Relaxed surfaces of MoO (P42/mmc)

Miller indices refer to the conventional cell with roughly a = 3.2 Å, c = 5.8 Å. A slab's termination, or an adsorbate's site, needn't be the most stable one. Unless it was free, the lattice is the bulk crystal's, which may come from another functional.

A (101) slab (16 Mo and 16 O atoms), relaxed in r2SCAN+U:
32
Lattice="6.2733 0 0 -3.0365 6.6023 0 0 0 24.2367" pbc="T T F"
O 0.098 4.066 7.325
O 3.234 4.066 7.325
Mo -0.003 2.209 8.03
Mo 3.134 2.209 8.03
Mo -1.468 5.265 8.088
Mo 1.669 5.265 8.088
O 0.001 0.057 8.592
O 3.138 0.057 8.592
O -0.088 2.385 10.063
O 3.048 2.385 10.063
Mo -0.146 0.353 10.697
Mo 2.991 0.353 10.697
Mo -1.649 3.708 10.727
Mo 1.488 3.708 10.727
O -0.081 4.951 11.441
O 3.055 4.951 11.441
O -0.219 0.81 12.795
O 2.918 0.81 12.795
Mo 1.349 2.053 13.51
Mo 4.485 2.053 13.51
Mo -0.154 5.408 13.54
Mo 2.982 5.408 13.54
O -0.212 3.377 14.174
O 2.925 3.377 14.174
O -0.302 5.704 15.645
O 2.835 5.704 15.645
Mo 1.167 0.496 16.149
Mo 4.304 0.496 16.149
Mo -0.298 3.552 16.207
Mo 2.839 3.552 16.207
O -0.398 1.696 16.912
O 2.739 1.695 16.912

A (100) slab (32 Mo and 32 O atoms), relaxed in r2SCAN+U:
64
Lattice="6.2733 0 0 0 11.6209 0 0 0 27.1201" pbc="T T F"
Mo 1.752 2.905 8.301
Mo 4.889 8.716 8.301
O 0.253 1.474 8.836
O 3.26 1.467 8.803
O 0.253 4.336 8.836
O 3.26 4.343 8.803
O 0.123 7.278 8.803
O 3.39 7.285 8.836
O 3.39 10.146 8.836
O 0.123 10.154 8.803
Mo 4.893 0.075 8.926
Mo 4.893 5.736 8.926
Mo 1.757 5.885 8.926
Mo 1.757 11.546 8.926
Mo 3.511 2.905 10.405
Mo 0.374 8.716 10.405
Mo 0.122 2.905 10.455
Mo 3.258 8.716 10.455
Mo 1.865 0.015 11.945
Mo 1.865 5.795 11.945
Mo 5.001 5.826 11.945
Mo 5.001 11.606 11.945
O 0.279 1.456 12.005
O 3.455 1.461 11.97
O 3.455 4.35 11.97
O 0.279 4.354 12.005
O 0.318 7.271 11.97
O 3.416 7.267 12.005
O 0.318 10.16 11.97
O 3.416 10.165 12.005
Mo 3.507 2.905 13.545
Mo 0.371 8.716 13.545
Mo 0.33 2.905 13.575
Mo 3.467 8.716 13.575
O 0.383 1.46 15.15
O 3.558 1.456 15.115
O 0.383 4.35 15.15
O 3.558 4.354 15.115
O 0.422 7.267 15.115
O 3.52 7.271 15.15
O 0.422 10.165 15.115
O 3.52 10.16 15.15
Mo 1.973 0.015 15.175
Mo 1.973 5.795 15.175
Mo 5.11 5.826 15.175
Mo 5.11 11.606 15.175
Mo 0.327 2.905 16.715
Mo 3.716 2.905 16.665
Mo 0.579 8.716 16.665
Mo 3.463 8.716 16.715
Mo 5.218 0.075 18.195
Mo 5.218 5.736 18.195
Mo 2.081 5.885 18.195
Mo 2.081 11.546 18.195
O 0.578 1.467 18.317
O 3.584 1.475 18.284
O 0.578 4.343 18.317
O 3.584 4.336 18.284
O 0.448 7.285 18.284
O 3.714 7.278 18.317
O 0.448 10.147 18.284
O 3.714 10.153 18.317
Mo 2.085 2.905 18.819
Mo 5.222 8.716 18.819

A (201) slab (28 Mo and 28 O atoms), relaxed in r2SCAN+U:
56
Lattice="6.2733 0 0 -3.0365 12.0364 0 0 0 25.1739" pbc="T T F"
O -0.265 2.367 7.462
O 2.983 2.379 7.466
Mo 4.49 0.969 7.924
Mo 1.357 1.172 8.028
Mo -1.676 10.075 8.056
O -0.208 11.613 8.134
O 3.13 11.622 8.165
Mo -0.145 3.968 8.638
Mo 3.068 3.989 8.63
O -0.191 8.788 8.926
O 3.133 8.785 8.958
Mo 1.468 7.44 9.37
Mo -1.664 7.328 9.558
O -0.048 5.934 9.684
O 2.985 5.945 9.687
Mo 0.072 10.633 10.056
Mo 2.971 10.639 10.104
O 3.054 3.28 10.549
O -0.082 3.262 10.557
Mo 1.481 1.805 10.836
Mo 4.607 1.814 10.861
O -0.102 0.422 11.233
O 3.05 0.399 11.213
Mo 0.014 5.094 11.642
Mo 3.078 5.117 11.65
O 0.01 9.711 11.97
O 3.145 9.712 12.013
Mo -1.559 8.299 12.38
Mo 1.577 8.312 12.377
O 0.024 6.903 12.756
O 3.133 6.909 12.799
Mo 0.06 11.491 13.145
Mo 3.178 11.505 13.157
O 0.028 4.138 13.559
O 3.143 4.159 13.573
Mo 1.59 2.748 13.938
Mo 4.716 2.765 13.95
O 0.002 1.303 14.247
O 3.15 1.288 14.25
Mo 0.202 5.971 14.661
Mo 3.065 5.979 14.713
O 0.152 10.668 15.114
O 3.249 10.672 15.123
Mo -1.439 9.24 15.307
Mo 1.697 9.197 15.434
O 0.082 7.795 15.808
O 3.313 7.806 15.839
Mo 0.076 0.608 16.168
Mo 3.171 0.596 16.172
O 3.337 5.047 16.64
O 0.081 5.052 16.604
Mo -1.43 6.567 16.717
Mo 4.851 3.511 16.79
Mo 1.711 3.623 16.883
O 0.169 2.233 17.311
O 3.252 2.229 17.303

A (112) slab (12 Mo and 12 O atoms), relaxed in r2SCAN+U:
24
Lattice="4.3645 0 0 0 7.353 0 0 0 23.482" pbc="T T F"
O 0.088 3.628 7.299
O 2.094 7.305 7.299
Mo 0.928 1.765 7.486
Mo 1.255 5.441 7.486
Mo 3.298 0.307 8.98
Mo 3.249 3.984 8.98
O 2.172 2.113 9.066
O 0.01 5.79 9.066
O 4.362 0.69 10.834
O 2.185 4.366 10.834
Mo 1.139 2.503 10.913
Mo 1.043 6.18 10.913
Mo 3.225 1.159 12.568
O 0.003 2.973 12.647
Mo 3.321 4.835 12.568
O 2.18 6.649 12.647
O 2.192 1.548 14.416
O 4.355 5.225 14.416
Mo 1.067 3.354 14.502
Mo 1.115 7.031 14.502
Mo 3.437 1.892 15.996
Mo 3.11 5.568 15.996
O 4.276 0.029 16.184
O 2.271 3.706 16.184
